Relaxed structures from a DFT study of interstitial H in amorphous InGaZnO4 (cooled at 3 K/ps)

They can include metastable forms and reference structures, such as a clean host or a free molecule. Learned potentials proposed many of the starting structures, and made any amorphous part.

A periodic cell (24 Ga, 1 H, 24 In, 96 O and 24 Zn atoms, charge +1), relaxed in r2SCAN:
169
Lattice="12.8569 0 0 0 12.8569 0 0 0 12.8569" pbc="T T T"
Ga 9.611 7.313 0.135
O 3.777 12.802 0.117
Ga 2.334 1.122 0.173
O 9.98 9.082 0.238
In 8.057 2.983 0.283
Zn 2.384 11.141 0.347
O 1.019 12.61 0.312
Zn 10.152 0.023 0.548
O 6.669 9.331 0.673
O 10.913 6.225 0.814
O 6.384 4.494 0.852
O 3.812 7.26 0.897
O 7.991 6.873 0.999
Zn 4.416 9.079 0.953
In 5.519 0.71 1.069
Ga 4.583 4.136 1.141
O 0.076 8.747 1.113
Zn 0.258 3.526 1.224
O 1.109 5.274 1.274
Zn 12.753 6.815 1.297
Zn 7.447 11.066 1.313
In 11.116 10.197 1.548
O 4.233 2.352 1.562
O 7.242 1.696 1.728
O 1.487 1.971 1.679
O 9.296 3.977 1.772
O 9.232 11.63 1.757
O 11.209 0.759 2.048
O 2.822 10.244 2.051
Ga 6.882 8.173 2.169
O 5.97 11.897 2.219
In 0.304 0.196 2.326
Zn 10.405 2.449 2.387
In 7.715 5.228 2.485
Ga 10.784 5.3 2.471
O 3.807 4.95 2.592
O 11.822 3.737 2.822
Ga 1.977 5.407 2.824
O 5.125 8.925 2.8
In 1.264 9.117 2.8
O 12.836 11.022 2.752
O 12.194 6.396 3.233
O 6.359 6.643 3.185
In 4.274 7.002 3.151
O 8.127 8.998 3.217
In 4.446 10.998 3.231
In 2.934 2.164 3.284
O 2.158 7.193 3.37
Zn 9.566 12.643 3.408
Ga 7.384 2.184 3.467
O 10.803 9.449 3.465
O 3.456 0.038 3.573
O 9.419 6.028 3.583
O 9.155 1.748 3.824
Zn 9.754 7.948 3.829
O 6.973 3.91 3.95
O 1.733 3.993 4.024
O 0.916 0.962 4.313
O 6.354 1.215 4.62
Ga 7.715 10.012 4.648
Zn 12.735 3.806 4.673
In 11.91 10.598 4.749
O 0.515 8.877 4.831
O 8.44 11.71 4.818
O 11.02 12.535 4.783
O 5.92 10.704 4.873
Zn 6.132 5.321 5.059
O 4.277 6.003 5.141
O 3.774 2.612 5.154
In 12.573 6.953 5.176
In 2.447 12.578 5.325
Zn 3.075 4.419 5.437
O 3.229 10.432 5.361
Ga 12.35 0.713 5.486
Zn 9.678 2.523 5.463
Zn 9.461 5.868 5.61
O 11.73 2.474 5.708
O 10.595 7.461 5.698
O 0.769 11.4 5.733
Ga 5.449 2.309 5.801
In 6.69 12.393 5.91
O 0.157 5.182 6.139
O 8.136 9.038 6.145
Ga 1.626 9.704 6.115
O 7.52 6.212 6.239
O 5.266 8.286 6.26
Ga 4.789 10.018 6.258
O 9.482 4.139 6.432
Zn 9.727 12.117 6.434
O 5.865 3.919 6.623
Ga 3.989 6.862 6.796
O 2.522 8.044 6.845
O 11.004 10.624 6.773
Zn 9.987 8.934 6.924
O 9.553 1.25 7.047
Ga 6.912 7.815 6.979
O 5.904 1.088 7.146
O 2.839 0.305 7.232
O 3.024 5.053 7.323
O 12.328 0.314 7.352
O 5.345 11.18 7.531
O 8.049 11.896 7.532
In 7.758 4.502 7.571
O 0.634 9.717 7.748
In 11.258 2.26 7.834
Zn 1.29 0.932 8.143
Zn 4.551 3.949 8.094
In 1.065 4.891 8.064
O 5.271 6.529 8.123
Ga 12.35 11.264 8.07
In 7.886 1.004 8.371
O 0.415 2.74 8.432
Ga 1.631 8.295 8.473
In 4.468 0.38 8.578
O 0.571 6.861 8.682
O 10.189 8.246 8.697
O 7.317 8.463 8.677
O 7.518 2.945 8.871
In 6.974 10.68 8.927
O 3.79 2.379 8.999
O 8.637 5.669 9.045
O 0.977 12.165 9.281
Zn 11.666 7.277 9.37
Ga 8.702 7.437 9.396
O 2.794 9.371 9.374
O 6.335 12.789 9.612
O 10.597 2.996 9.705
O 11.505 11.035 9.724
Ga 5.131 6.347 9.932
Ga 2.255 11.023 9.925
O 5.146 4.487 10.013
O 1.445 4.529 10.198
H 12.248 9.491 10.153
O 3.713 12.095 10.212
O 8.834 0.561 10.259
Zn 9.793 4.727 10.348
Zn 6.775 3.497 10.523
O 11.46 5.734 10.479
O 5.644 10 10.493
In 0.253 2.685 10.617
O 8.301 10.419 10.618
In 3.342 3.487 10.717
O 3.577 6.995 10.713
O 12.05 8.736 10.76
Zn 4.056 8.856 10.751
O 11.937 1.018 10.868
Ga 10.194 1.612 10.882
In 10.226 9.967 11.104
Ga 7.219 0.431 11.164
O 6.303 7.033 11.157
O 8.962 7.668 11.234
In 12.697 12.027 11.287
Ga 0.151 5.42 11.399
O 2.081 2.001 11.468
O 1.326 10.501 11.513
Ga 4.876 11.488 11.545
O 8.254 4.403 11.576
In 7.161 8.925 11.563
O 6.564 2.026 11.84
O 1.153 6.843 12.045
Zn 0.647 8.751 12.083
O 12.546 3.831 12.258
O 3.873 10.102 12.314
Zn 7.076 5.804 12.364
Ga 2.968 6.385 12.406
O 6.441 12.151 12.395
O 3.587 4.611 12.484
O 9.642 1.694 12.622
O 11.148 11.397 12.555

A periodic cell (24 Ga, 1 H, 24 In, 96 O and 24 Zn atoms, charge +1), relaxed in HSE06:
169
Lattice="12.8569 0 0 0 12.8569 0 0 0 12.8569" pbc="T T T"
Ga 9.614 7.317 0.132
O 3.762 12.829 0.132
Ga 2.316 1.129 0.176
O 10.01 9.079 0.232
In 8.053 2.981 0.281
O 1.007 12.623 0.317
Zn 2.397 11.164 0.351
Zn 10.162 0.032 0.564
O 6.686 9.333 0.66
O 6.383 4.501 0.842
O 10.905 6.227 0.817
O 3.811 7.27 0.89
O 7.997 6.881 0.99
Zn 4.406 9.088 0.951
In 5.509 0.717 1.065
Ga 4.588 4.14 1.142
O 0.087 8.745 1.125
Zn 0.261 3.534 1.237
O 1.1 5.28 1.292
Zn 12.742 6.815 1.318
Zn 7.441 11.075 1.314
O 4.248 2.364 1.591
In 11.118 10.199 1.55
O 7.222 1.709 1.728
O 1.495 1.965 1.694
O 9.277 3.978 1.769
O 9.234 11.636 1.763
O 11.221 0.779 2.049
O 2.821 10.258 2.063
Ga 6.884 8.183 2.159
O 5.95 11.902 2.201
In 0.297 0.196 2.327
Zn 10.397 2.46 2.408
In 7.701 5.236 2.469
Ga 10.767 5.305 2.468
O 3.815 4.973 2.58
O 12.831 11.026 2.741
O 11.808 3.752 2.83
Ga 1.993 5.411 2.822
O 5.123 8.937 2.791
In 1.272 9.121 2.796
In 4.279 7.012 3.136
O 12.165 6.405 3.24
O 6.354 6.656 3.154
O 8.115 9.008 3.218
In 4.449 11.006 3.23
In 2.945 2.147 3.287
O 2.171 7.203 3.348
Zn 9.554 12.645 3.421
Ga 7.381 2.195 3.465
O 10.801 9.467 3.462
O 3.469 0.033 3.611
O 9.4 6.038 3.562
O 9.149 1.755 3.829
Zn 9.75 7.96 3.821
O 6.962 3.922 3.925
O 1.74 3.996 4.017
O 0.913 0.936 4.313
O 6.388 1.226 4.646
Ga 7.708 10.02 4.647
Zn 12.74 3.811 4.681
In 11.917 10.598 4.74
O 0.519 8.863 4.82
O 8.428 11.712 4.832
O 11.022 12.524 4.785
O 5.916 10.713 4.873
O 3.793 2.618 5.133
Zn 6.126 5.311 5.063
O 4.279 6.017 5.136
In 12.553 6.952 5.168
In 2.441 12.562 5.338
Zn 3.088 4.42 5.424
O 3.23 10.429 5.381
Ga 12.348 0.704 5.483
Zn 9.689 2.502 5.486
Zn 9.43 5.871 5.581
O 11.743 2.462 5.729
O 10.587 7.455 5.681
O 0.774 11.38 5.71
Ga 5.45 2.302 5.809
In 6.685 12.39 5.923
O 0.152 5.199 6.142
O 8.143 9.04 6.132
Ga 1.626 9.69 6.106
O 7.505 6.214 6.245
O 5.271 8.29 6.286
Ga 4.793 10.018 6.259
O 9.441 4.144 6.394
Zn 9.724 12.102 6.438
O 5.867 3.91 6.625
Ga 3.991 6.863 6.793
O 11.012 10.617 6.769
O 2.531 8.049 6.853
Zn 9.998 8.921 6.922
Ga 6.928 7.829 6.965
O 5.894 1.075 7.147
O 9.571 1.239 7.07
O 2.848 0.312 7.229
O 12.344 0.291 7.346
O 3.008 5.039 7.309
O 5.367 11.168 7.529
O 8.043 11.904 7.541
In 7.762 4.5 7.565
O 0.638 9.717 7.737
In 11.283 2.211 7.852
Zn 4.55 3.971 8.102
In 1.066 4.897 8.06
O 5.237 6.501 8.132
Ga 12.351 11.248 8.073
Zn 1.298 0.916 8.152
In 7.889 1.002 8.374
O 0.413 2.728 8.45
Ga 1.628 8.3 8.467
In 4.468 0.397 8.585
O 0.581 6.86 8.681
O 10.189 8.203 8.681
O 7.326 8.459 8.663
O 7.507 2.937 8.849
In 6.978 10.678 8.928
O 3.804 2.384 9.014
O 8.622 5.66 9.045
O 0.976 12.156 9.295
Zn 11.674 7.267 9.383
Ga 8.699 7.428 9.396
O 2.764 9.37 9.399
O 6.332 12.79 9.609
O 10.586 2.969 9.69
O 11.512 11.025 9.731
Ga 5.129 6.34 9.939
Ga 2.251 11.026 9.949
O 5.14 4.486 10.032
O 1.447 4.52 10.183
H 12.23 9.5 10.159
O 3.721 12.088 10.205
O 8.824 0.563 10.258
Zn 9.798 4.713 10.33
Zn 6.784 3.496 10.509
O 11.472 5.715 10.477
O 5.657 9.992 10.489
In 0.261 2.677 10.624
O 8.311 10.391 10.606
In 3.338 3.492 10.719
O 3.594 6.999 10.731
Zn 4.053 8.863 10.747
O 12.041 8.744 10.76
O 11.938 1.017 10.871
Ga 10.191 1.603 10.882
O 6.316 7.032 11.142
In 10.228 9.98 11.119
Ga 7.208 0.447 11.157
O 8.961 7.664 11.234
In 12.691 12.026 11.292
Ga 0.164 5.41 11.392
O 2.083 2.012 11.473
O 1.319 10.511 11.532
Ga 4.894 11.479 11.523
O 8.258 4.389 11.574
In 7.164 8.916 11.557
O 6.569 2.034 11.837
O 1.158 6.833 12.042
Zn 0.633 8.745 12.087
O 12.574 3.824 12.254
O 3.883 10.119 12.309
Zn 7.096 5.805 12.353
Ga 2.972 6.384 12.408
O 6.427 12.169 12.382
O 3.582 4.607 12.487
O 9.624 1.685 12.612
O 11.147 11.4 12.557

A periodic cell (24 Ga, 24 In, 96 O and 24 Zn atoms), relaxed in r2SCAN:
168
Lattice="12.8569 0 0 0 12.8569 0 0 0 12.8569" pbc="T T T"
Ga 2.354 1.104 0.141
Ga 9.66 7.367 0.103
O 3.814 12.81 0.105
O 9.769 9.164 0.24
In 8.065 2.995 0.259
Zn 2.375 11.102 0.322
O 1.053 12.592 0.29
Zn 10.19 0.013 0.526
O 6.646 9.334 0.67
O 6.417 4.517 0.808
O 10.936 6.253 0.788
O 3.786 7.275 0.898
Zn 4.447 9.074 0.934
O 8.026 6.886 1.004
In 5.54 0.71 1.074
Ga 4.618 4.158 1.122
O 0.063 8.758 1.106
Zn 0.285 3.529 1.2
Zn 12.795 6.816 1.224
O 1.142 5.269 1.266
Zn 7.477 11.056 1.299
In 11.094 10.162 1.49
O 1.515 1.968 1.646
O 4.277 2.374 1.565
O 7.257 1.71 1.717
O 9.321 3.99 1.736
O 9.246 11.654 1.754
O 11.24 0.783 2.016
O 2.829 10.246 2.044
Ga 6.906 8.165 2.149
O 5.996 11.891 2.214
In 0.325 0.19 2.294
Zn 10.424 2.465 2.35
In 7.737 5.241 2.449
Ga 10.815 5.323 2.442
O 3.828 4.958 2.58
O 12.832 11.027 2.719
O 11.842 3.751 2.802
Ga 1.994 5.417 2.82
O 5.137 8.926 2.798
In 1.259 9.118 2.773
In 4.281 7.011 3.14
O 12.227 6.407 3.203
O 6.369 6.642 3.174
O 8.134 8.999 3.211
In 4.463 10.991 3.217
In 2.953 2.176 3.257
O 2.167 7.199 3.375
O 10.812 9.446 3.431
Zn 9.586 12.66 3.39
Ga 7.405 2.198 3.455
O 3.5 0.049 3.555
O 9.445 6.031 3.562
O 9.179 1.761 3.797
Zn 9.764 7.951 3.811
O 6.995 3.927 3.92
O 1.747 3.998 4.014
O 0.95 0.98 4.278
O 6.386 1.23 4.619
Ga 7.737 10.025 4.634
Zn 12.746 3.812 4.66
In 11.921 10.605 4.705
O 0.524 8.889 4.816
O 8.461 11.721 4.806
O 11.04 12.545 4.762
O 5.942 10.703 4.87
Zn 6.137 5.329 5.024
O 3.781 2.607 5.141
O 4.281 6.005 5.134
In 12.587 6.962 5.151
O 3.263 10.446 5.349
In 2.486 12.602 5.305
Zn 9.713 2.508 5.445
Zn 3.075 4.415 5.439
Ga 12.394 0.7 5.458
Zn 9.479 5.863 5.585
O 0.8 11.422 5.649
O 11.762 2.463 5.693
O 10.606 7.462 5.682
Ga 5.454 2.308 5.798
In 6.71 12.394 5.906
O 0.152 5.195 6.132
O 8.173 9.05 6.129
Ga 1.645 9.732 6.08
O 7.53 6.213 6.205
O 5.289 8.279 6.274
Ga 4.811 10.014 6.257
O 9.48 4.131 6.39
Zn 9.751 12.106 6.42
O 5.865 3.926 6.6
O 11.036 10.617 6.739
Ga 3.988 6.864 6.789
O 2.539 8.068 6.822
Ga 6.958 7.825 6.94
Zn 10.028 8.925 6.93
O 9.578 1.235 7.026
O 5.918 1.083 7.135
O 2.868 0.304 7.221
O 12.374 0.305 7.323
O 2.993 5.058 7.307
In 7.763 4.493 7.535
O 5.376 11.172 7.529
O 8.071 11.889 7.523
O 0.689 9.778 7.723
In 11.293 2.226 7.818
Zn 1.324 0.94 8.14
Zn 4.556 4.01 8.089
In 1.033 4.945 8.08
O 5.228 6.469 8.13
Ga 12.359 11.264 8.072
In 7.919 0.994 8.366
O 0.431 2.739 8.433
Ga 1.665 8.345 8.46
In 4.493 0.394 8.581
O 0.592 6.932 8.693
O 10.203 8.279 8.721
O 7.319 8.424 8.655
O 7.519 2.935 8.838
In 7.004 10.66 8.927
O 3.824 2.398 8.98
O 8.656 5.663 8.988
O 2.864 9.402 9.338
O 1.014 12.189 9.289
Ga 8.729 7.426 9.382
Zn 11.723 7.393 9.506
O 6.361 12.788 9.603
O 10.582 2.938 9.667
O 11.448 11.19 9.67
Ga 5.112 6.356 9.949
Ga 2.283 11.03 9.919
O 5.165 4.495 10.027
O 1.483 4.535 10.182
O 3.742 12.105 10.212
O 8.85 0.541 10.254
Zn 9.823 4.708 10.275
O 11.552 5.599 10.26
Zn 6.793 3.497 10.496
O 5.688 10.004 10.51
In 0.269 2.699 10.609
O 8.37 10.339 10.558
In 3.363 3.494 10.708
O 3.542 7.008 10.7
Zn 4.091 8.857 10.748
Ga 10.215 1.585 10.881
O 11.969 1.041 10.95
In 10.336 9.948 10.982
O 11.777 8.493 11.082
Ga 7.236 0.439 11.159
O 6.219 7.074 11.21
O 8.865 7.478 11.247
In 12.704 12.008 11.244
Ga 0.154 5.433 11.348
O 2.103 2.006 11.45
O 8.289 4.388 11.526
O 1.329 10.478 11.478
Ga 4.904 11.49 11.546
In 7.224 8.921 11.583
O 6.573 2.032 11.821
Zn 0.527 8.762 12.002
O 1.136 6.838 12.052
O 12.558 3.857 12.242
Zn 7.184 5.848 12.295
O 3.885 10.111 12.304
Ga 2.954 6.392 12.401
O 6.476 12.15 12.391
O 3.598 4.622 12.477
O 11.176 11.386 12.54
O 9.63 1.678 12.611

A periodic cell (24 Ga, 1 H, 24 In, 96 O and 24 Zn atoms, charge -1), relaxed in r2SCAN:
169
Lattice="12.8569 0 0 0 12.8569 0 0 0 12.8569" pbc="T T T"
O 3.851 12.663 0.132
In 8.028 2.954 0.234
Ga 9.647 7.387 0.207
Ga 2.546 1.192 0.253
O 9.765 9.183 0.265
Zn 2.401 11.108 0.343
O 1.159 12.679 0.356
Zn 10.255 0.005 0.563
O 6.458 4.495 0.716
O 6.667 9.281 0.714
Zn 12.841 6.899 0.857
O 3.863 7.151 0.872
Ga 4.681 4.075 0.964
O 10.969 6.367 1.012
O 0.125 8.806 1.037
Zn 4.376 9.015 0.967
O 8.03 6.86 1.056
In 5.517 0.544 1.209
O 4.153 2.241 1.202
Zn 0.317 3.602 1.211
Zn 7.555 10.954 1.344
O 1.004 5.384 1.476
In 11.156 10.154 1.481
O 7.135 1.723 1.73
O 1.522 2.092 1.687
O 9.252 3.9 1.701
O 9.299 11.632 1.78
O 11.303 0.839 2.006
O 2.815 10.183 2.035
Ga 6.815 8.11 2.216
In 0.392 0.244 2.327
Zn 10.428 2.494 2.336
O 6.054 11.731 2.281
In 7.779 5.197 2.438
O 3.971 4.59 2.568
Ga 10.99 5.456 2.661
O 12.822 11.041 2.737
O 5.06 8.783 2.81
In 1.198 9.148 2.823
O 11.827 3.794 2.865
In 4.169 6.732 3.009
In 3.019 2.677 3.093
Ga 1.204 5.761 3.227
O 6.311 6.519 3.152
In 4.431 10.895 3.246
O 8.059 8.933 3.3
O 3.544 0.002 3.427
O 2.177 7.312 3.381
O 10.855 9.355 3.387
Zn 9.56 12.629 3.416
Ga 7.42 2.197 3.455
O 9.481 6.035 3.594
O 12.347 6.34 3.726
O 9.18 1.719 3.791
Zn 9.717 7.974 3.894
O 7.05 3.919 3.956
O 1.672 4.177 4.104
O 0.905 1.055 4.286
O 6.356 1.224 4.588
Ga 7.628 9.977 4.708
In 11.876 10.54 4.719
Zn 12.716 3.657 4.764
O 8.403 11.668 4.811
O 10.994 12.472 4.784
O 0.47 8.896 4.946
O 5.866 10.684 4.919
Zn 6.104 5.351 4.979
O 3.723 2.609 5.081
O 4.223 6.001 5.127
In 2.53 12.75 5.184
O 3.213 10.505 5.38
Ga 12.438 0.517 5.494
Zn 9.727 2.457 5.453
Zn 3.034 4.436 5.503
Zn 9.428 5.862 5.607
O 0.758 11.554 5.557
Ga 5.414 2.31 5.75
O 11.742 2.297 5.738
In 12.513 7.02 5.812
O 10.467 7.509 5.79
In 6.671 12.391 5.901
Ga 1.613 9.843 6.111
O 0 4.976 6.229
O 7.472 6.218 6.21
O 8.03 9.054 6.241
O 9.442 4.109 6.342
O 5.211 8.313 6.292
Ga 4.721 10.042 6.338
Zn 9.706 12.087 6.408
O 5.811 3.929 6.558
Ga 3.916 6.912 6.775
O 10.975 10.581 6.774
O 2.489 8.118 6.901
O 9.559 1.204 7.037
Zn 9.854 8.964 7.031
O 5.892 1.099 7.102
Ga 6.818 7.764 7.051
O 2.865 0.284 7.169
O 12.342 0.221 7.397
O 2.943 5.112 7.351
In 7.737 4.492 7.49
O 8.051 11.873 7.521
O 5.369 11.211 7.56
In 11.307 2.142 7.843
O 0.714 9.948 7.755
O 0.204 7.058 7.946
Zn 4.522 4.008 8.043
Zn 1.356 0.917 8.142
In 0.922 4.938 8.085
O 5.261 6.529 8.079
Ga 12.264 11.259 8.102
In 7.91 0.989 8.366
O 0.431 2.661 8.501
Ga 1.579 8.438 8.54
In 4.504 0.358 8.554
O 7.286 8.396 8.738
O 7.516 2.944 8.782
O 10.152 8.365 8.833
O 3.814 2.382 8.919
O 8.704 5.679 8.931
In 7.016 10.667 8.956
O 3.019 9.622 9.123
Zn 11.751 7.427 9.419
O 1.066 12.346 9.446
Ga 8.713 7.416 9.455
O 6.391 12.802 9.585
O 10.565 2.897 9.659
O 11.521 11.14 9.759
O 5.187 4.51 9.946
Ga 5.152 6.377 9.906
Ga 2.338 11.118 9.893
H 1.159 8.058 10.013
O 1.537 4.558 10.107
O 11.69 5.56 10.066
O 8.858 0.516 10.241
Zn 9.88 4.692 10.179
O 3.8 12.18 10.264
Zn 6.843 3.532 10.45
O 5.715 10.037 10.536
In 3.415 3.461 10.648
O 3.586 7.06 10.642
Zn 4.059 8.946 10.608
O 8.394 10.287 10.588
In 0.35 2.616 10.654
Ga 10.196 1.573 10.902
In 10.365 9.898 11.015
O 11.951 1.059 11.069
Ga 7.237 0.438 11.165
Ga 0.222 5.394 11.245
O 6.251 7.036 11.196
O 11.718 8.326 11.163
O 8.855 7.386 11.332
In 12.775 12.054 11.316
O 2.187 2.022 11.513
O 8.374 4.358 11.473
O 1.392 10.512 11.468
In 7.197 8.905 11.611
Ga 4.894 11.487 11.62
O 6.593 2.065 11.732
Zn 0.581 8.788 11.791
O 1.183 6.767 12.048
O 12.636 3.886 12.22
Zn 7.309 5.842 12.245
Ga 3.039 6.392 12.315
O 3.896 10.026 12.297
O 3.604 4.616 12.39
O 6.503 12.158 12.421
O 9.571 1.606 12.618
O 11.232 11.371 12.558

A periodic cell (24 Ga, 1 H, 24 In, 96 O and 24 Zn atoms, charge -1), relaxed in HSE06:
169
Lattice="12.8569 0 0 0 12.8569 0 0 0 12.8569" pbc="T T T"
O 3.853 12.689 0.14
In 8.017 2.947 0.225
Ga 9.649 7.39 0.208
Ga 2.549 1.209 0.273
O 9.801 9.179 0.268
Zn 2.414 11.136 0.356
O 1.166 12.702 0.381
Zn 10.269 0.017 0.575
O 6.457 4.499 0.705
O 6.697 9.277 0.698
Zn 12.838 6.9 0.846
O 3.857 7.157 0.865
Ga 4.686 4.085 0.951
O 10.967 6.37 1.017
O 8.037 6.86 1.048
Zn 4.355 9.018 0.961
O 0.131 8.803 1.052
In 5.515 0.545 1.212
O 4.158 2.256 1.225
Zn 0.31 3.605 1.216
Zn 7.563 10.955 1.344
O 0.979 5.387 1.494
In 11.167 10.159 1.484
O 7.116 1.728 1.727
O 1.534 2.107 1.711
O 9.211 3.875 1.695
O 9.311 11.639 1.785
O 11.326 0.872 1.99
O 2.82 10.178 2.037
Ga 6.82 8.115 2.203
In 0.387 0.248 2.333
O 6.048 11.725 2.259
Zn 10.418 2.508 2.356
In 7.776 5.201 2.42
O 3.96 4.628 2.538
Ga 11.009 5.485 2.675
O 12.829 11.039 2.735
O 5.068 8.79 2.794
In 1.206 9.154 2.823
O 11.809 3.813 2.88
In 4.174 6.75 2.998
In 3.018 2.751 3.077
O 6.308 6.526 3.124
Ga 1.205 5.779 3.232
In 4.447 10.883 3.244
O 8.046 8.94 3.303
Ga 7.425 2.211 3.445
O 2.184 7.323 3.361
O 10.854 9.37 3.384
Zn 9.54 12.623 3.432
O 3.574 12.79 3.487
O 9.479 6.046 3.571
O 12.356 6.346 3.748
O 9.178 1.721 3.795
O 7.036 3.931 3.926
Zn 9.711 7.99 3.891
O 1.668 4.2 4.112
O 0.899 1.005 4.291
O 6.393 1.236 4.601
Ga 7.612 9.974 4.713
In 11.884 10.533 4.711
Zn 12.706 3.668 4.779
O 8.383 11.663 4.819
O 10.992 12.455 4.784
O 0.468 8.879 4.946
O 5.857 10.686 4.928
O 3.75 2.641 5.033
Zn 6.102 5.351 4.972
O 4.226 6.022 5.121
In 2.513 12.699 5.194
O 3.197 10.483 5.419
Ga 12.43 0.498 5.498
Zn 9.738 2.435 5.475
Zn 3.052 4.449 5.497
Zn 9.396 5.862 5.578
O 0.745 11.522 5.568
Ga 5.416 2.308 5.735
O 11.756 2.281 5.761
In 12.495 7.011 5.828
O 10.463 7.494 5.776
In 6.658 12.391 5.902
Ga 1.602 9.812 6.125
O 12.851 4.975 6.247
O 7.457 6.217 6.216
O 8.026 9.039 6.227
O 9.405 4.108 6.305
O 5.209 8.32 6.307
Ga 4.715 10.044 6.351
Zn 9.692 12.072 6.404
O 5.811 3.921 6.552
Ga 3.92 6.916 6.777
O 10.96 10.563 6.761
O 2.493 8.114 6.928
Zn 9.845 8.938 7.023
O 5.87 1.088 7.085
O 9.573 1.189 7.055
Ga 6.813 7.765 7.052
O 2.867 0.301 7.158
O 2.945 5.106 7.345
O 12.346 0.189 7.401
In 7.74 4.488 7.48
O 8.033 11.878 7.519
O 5.373 11.203 7.568
O 0.699 9.937 7.765
In 11.326 2.098 7.863
O 0.205 7.047 7.94
Zn 4.529 4.003 8.043
Zn 1.356 0.895 8.15
In 0.935 4.946 8.079
O 5.251 6.538 8.084
Ga 12.228 11.223 8.084
In 7.913 0.986 8.361
In 4.503 0.363 8.549
O 0.424 2.639 8.527
Ga 1.578 8.443 8.555
O 7.295 8.403 8.727
O 7.496 2.934 8.751
O 10.148 8.324 8.812
O 3.827 2.38 8.934
O 8.68 5.669 8.933
In 7.016 10.674 8.96
O 2.993 9.643 9.149
Zn 11.749 7.418 9.423
Ga 8.706 7.408 9.455
O 1.091 12.383 9.505
O 10.542 2.876 9.638
O 6.393 12.81 9.573
O 11.524 11.141 9.756
O 5.181 4.514 9.945
Ga 5.153 6.374 9.906
Ga 2.342 11.139 9.931
H 1.173 8.011 10.013
O 1.541 4.553 10.087
O 11.687 5.56 10.086
O 8.85 0.518 10.228
Zn 9.88 4.681 10.164
O 3.823 12.182 10.261
Zn 6.852 3.532 10.429
O 5.731 10.041 10.538
In 3.414 3.465 10.641
Zn 4.063 8.964 10.604
O 8.406 10.263 10.576
In 0.369 2.589 10.665
O 3.609 7.075 10.658
Ga 10.187 1.569 10.897
In 10.37 9.908 11.028
O 11.942 1.063 11.074
O 11.73 8.358 11.143
Ga 7.231 0.454 11.152
Ga 0.234 5.377 11.233
O 6.279 7.034 11.168
O 8.867 7.394 11.332
In 12.766 12.059 11.312
O 2.2 2.044 11.534
O 8.372 4.348 11.468
O 1.387 10.531 11.494
In 7.201 8.9 11.598
Ga 4.909 11.495 11.616
O 6.596 2.076 11.717
Zn 0.575 8.803 11.811
O 1.183 6.75 12.045
O 12.662 3.87 12.209
Zn 7.323 5.841 12.238
Ga 3.04 6.394 12.31
O 3.908 10.051 12.294
O 3.612 4.621 12.377
O 6.498 12.181 12.408
O 9.541 1.588 12.6
O 11.241 11.373 12.561
